Relaxed surfaces of Hf3ScC4 (Pm-3m)

Miller indices refer to the conventional cell with roughly a = 4.6 Å. A slab's termination, or an adsorbate's site, needn't be the most stable one. Unless it was free, the lattice is the bulk crystal's, which may come from another functional.

A (100) slab (12 C, 9 Hf and 3 Sc atoms), relaxed in r2SCAN with the first 8 atoms held:
24
Lattice="4.6408 0 0 0 4.6408 0 0 0 26.6021" pbc="T T F"
Sc 0 0 12.141
C 2.32 0 12.141
C 0 2.32 12.141
Hf 2.32 2.32 12.141
C 0 0 14.461
Hf 2.32 0 14.461
Hf 0 2.32 14.461
C 2.32 2.32 14.461
Sc 0 0 7.501
C 2.32 0 7.529
C 0 2.32 7.529
Hf 2.32 2.32 7.559
C 0 0 9.825
Hf 2.32 0 9.824
Hf 0 2.32 9.824
C 2.32 2.32 9.795
Sc 0 0 16.77
C 2.32 0 16.804
C 0 2.32 16.804
Hf 2.32 2.32 16.762
Hf 2.32 0 19.025
Hf 0 2.32 19.025
C 2.32 2.32 19.064
C 0 0 19.185

A (100) slab (8 C, 6 Hf and 2 Sc atoms), relaxed in RPBE with the first 8 atoms held:
16
Lattice="4.6786 0 0 0 4.6786 0 0 0 22.0179" pbc="T T F"
Sc 0 0 6.263
C 2.339 0 6.26
C 0 2.339 6.26
Hf 2.339 2.339 6.314
C 0 0 8.589
Hf 2.339 0 8.589
Hf 0 2.339 8.589
C 2.339 2.339 8.589
Sc 0 0 10.9
C 2.339 0 10.946
C 0 2.339 10.946
Hf 2.339 2.339 10.909
Hf 2.339 0 13.185
Hf 0 2.339 13.185
C 0 0 13.349
C 2.339 2.339 13.251

A (100) slab (8 C, 6 Hf and 2 Sc atoms), relaxed in RPBE with the first 8 atoms held:
16
Lattice="4.6786 0 0 0 4.6786 0 0 0 22.0179" pbc="T T F"
C 0 0 6.164
Hf 2.339 0 6.333
Hf 0 2.339 6.333
C 2.339 2.339 6.265
Sc 0 0 8.589
C 2.339 0 8.589
C 0 2.339 8.589
Hf 2.339 2.339 8.589
C 0 0 10.913
Hf 2.339 0 10.919
Hf 0 2.339 10.919
C 2.339 2.339 10.941
Sc 0 0 13.247
Hf 2.339 2.339 13.203
C 2.339 0 13.254
C 0 2.339 13.254

A (100) slab with N added as an adsorbate (16 C, 12 Hf, 1 N and 4 Sc atoms), relaxed in RPBE with the first 16 atoms held:
33
Lattice="4.6786 4.6786 0 -4.6786 4.6786 0 0 0 22.0179" pbc="T T F"
C 0 0 6.164
C 0 4.679 6.164
C -2.339 2.339 6.265
Hf 0 2.339 6.333
C 2.339 2.339 6.265
Hf -2.339 4.679 6.333
Hf 2.339 4.679 6.333
Hf 0 7.018 6.333
Sc 0 0 8.589
Hf -2.339 2.339 8.589
C 0 2.339 8.589
Hf 2.339 2.339 8.589
C -2.339 4.679 8.589
Sc 0 4.679 8.589
C 2.339 4.679 8.589
C 0 7.018 8.589
Hf 0.003 2.337 10.812
Hf -2.341 4.682 10.812
C 0.027 0.027 10.942
Hf 2.325 4.692 10.861
Hf 0.013 7.004 10.861
C 2.334 2.334 10.958
C -2.326 2.352 11.022
C -0.035 4.643 11.011
Hf 2.506 2.506 13.135
Sc 4.541 4.541 13.144
Hf 2.233 6.911 13.243
Sc 0.043 4.722 13.296
C 2.301 4.723 13.268
C 0.044 6.98 13.268
C 0.238 2.107 13.858
C -2.572 4.917 13.858
N 1.169 1.169 14.154

A (100) slab with N added as an adsorbate (16 C, 12 Hf, 1 N and 4 Sc atoms), relaxed in RPBE with the first 16 atoms held:
33
Lattice="4.6786 4.6786 0 -4.6786 4.6786 0 0 0 22.0179" pbc="T T F"
C 0 0 6.164
C 0 4.679 6.164
C -2.339 2.339 6.265
Hf 0 2.339 6.333
C 2.339 2.339 6.265
Hf -2.339 4.679 6.333
Hf 2.339 4.679 6.333
Hf 0 7.018 6.333
Sc 0 0 8.589
Hf -2.339 2.339 8.589
C 0 2.339 8.589
Hf 2.339 2.339 8.589
C -2.339 4.679 8.589
Sc 0 4.679 8.589
C 2.339 4.679 8.589
C 0 7.018 8.589
Hf 0 7.018 10.751
Hf 0 2.339 10.851
Hf -2.34 4.679 10.944
Hf 2.339 4.678 10.944
C -0.003 4.721 10.976
C -2.333 7.018 10.982
C 2.338 7.018 10.969
C -0.003 9.315 10.976
Hf -2.161 2.339 13.209
Hf 2.162 2.339 13.227
Sc 0.001 0.055 13.269
C 0.008 2.339 13.29
Sc 0.001 4.623 13.269
C -2.354 4.671 13.261
C 2.325 4.686 13.261
C 0.55 7.018 14.337
N -0.647 7.018 14.442

A (100) slab (16 C, 12 Hf and 4 Sc atoms), relaxed in RPBE with the first 16 atoms held:
32
Lattice="4.6786 4.6786 0 -4.6786 4.6786 0 0 0 22.0179" pbc="T T F"
C 0 0 6.164
C 0 4.679 6.164
C -2.339 2.339 6.265
Hf 0 2.339 6.333
C 2.339 2.339 6.265
Hf -2.339 4.679 6.333
Hf 2.339 4.679 6.333
Hf 0 7.018 6.333
Sc 0 0 8.589
Hf -2.339 2.339 8.589
C 0 2.339 8.589
Hf 2.339 2.339 8.589
C -2.339 4.679 8.589
Sc 0 4.679 8.589
C 2.339 4.679 8.589
C 0 7.018 8.589
C 0 0 10.908
Hf 0 2.339 10.923
C 2.338 2.338 10.943
Hf -2.339 4.679 10.923
C 0.001 4.68 10.908
Hf 2.339 4.678 10.923
Hf 0 7.017 10.923
C 2.338 7.016 10.941
Hf 2.339 2.339 13.207
Sc -0.002 4.677 13.247
Sc 4.678 4.678 13.247
Hf 2.339 7.017 13.204
C -0.003 2.34 13.252
C -2.339 4.676 13.252
C 2.339 4.676 13.253
C -0.003 7.018 13.253
